Relaxed crystal structures

Cu2ZnGa2S5 (C222), relaxed in r2SCAN:
{"group": "C222", "cell": {"a": 5.295, "b": 26.389, "c": 5.368}, "sites": [["Zn", "2a", 0, 0, 0], ["Zn", "2c", 0.5, 0, 0.5], ["Cu", "4g", 0, 0.3986, 0], ["Cu", "4g", 0, 0.1999, 0], ["Ga", "4h", 0, 0.1012, 0.5], ["Ga", "4h", 0, 0.2992, 0.5], ["S", "8l", 0.2502, 0.0519, 0.2479], ["S", "8l", 0.2514, 0.1508, 0.7515], ["S", "4k", 0.25, 0.25, 0.2455]]}

Cu2ZnGa2S5 (C2221), no spin, relaxed in r2SCAN:
{"group": "C222_1", "cell": {"a": 5.326, "b": 26.39, "c": 5.343}, "sites": [["Cu", "4b", 0, 0.0492, 0.25], ["Cu", "4b", 0, 0.6486, 0.25], ["Zn", "4b", 0, 0.251, 0.25], ["Ga", "4b", 0, 0.4501, 0.25], ["Ga", "4b", 0, 0.8512, 0.25], ["S", "4a", 0.2514, 0, 0], ["S", "8c", 0.2484, 0.0991, 0.4993], ["S", "8c", 0.247, 0.1982, 0.0018]]}

Cu3Zn2Ga3S8 (P222), relaxed in r2SCAN:
{"group": "P222", "cell": {"a": 5.366, "b": 5.305, "c": 10.569}, "sites": [["Zn", "1a", 0, 0, 0], ["Zn", "1e", 0.5, 0.5, 0], ["Cu", "2s", 0, 0.5, 0.2529], ["Cu", "1d", 0, 0, 0.5], ["Ga", "2r", 0.5, 0, 0.2527], ["Ga", "1h", 0.5, 0.5, 0.5], ["S", "4u", 0.248, 0.2502, 0.1294], ["S", "4u", 0.2478, 0.7491, 0.3762]]}
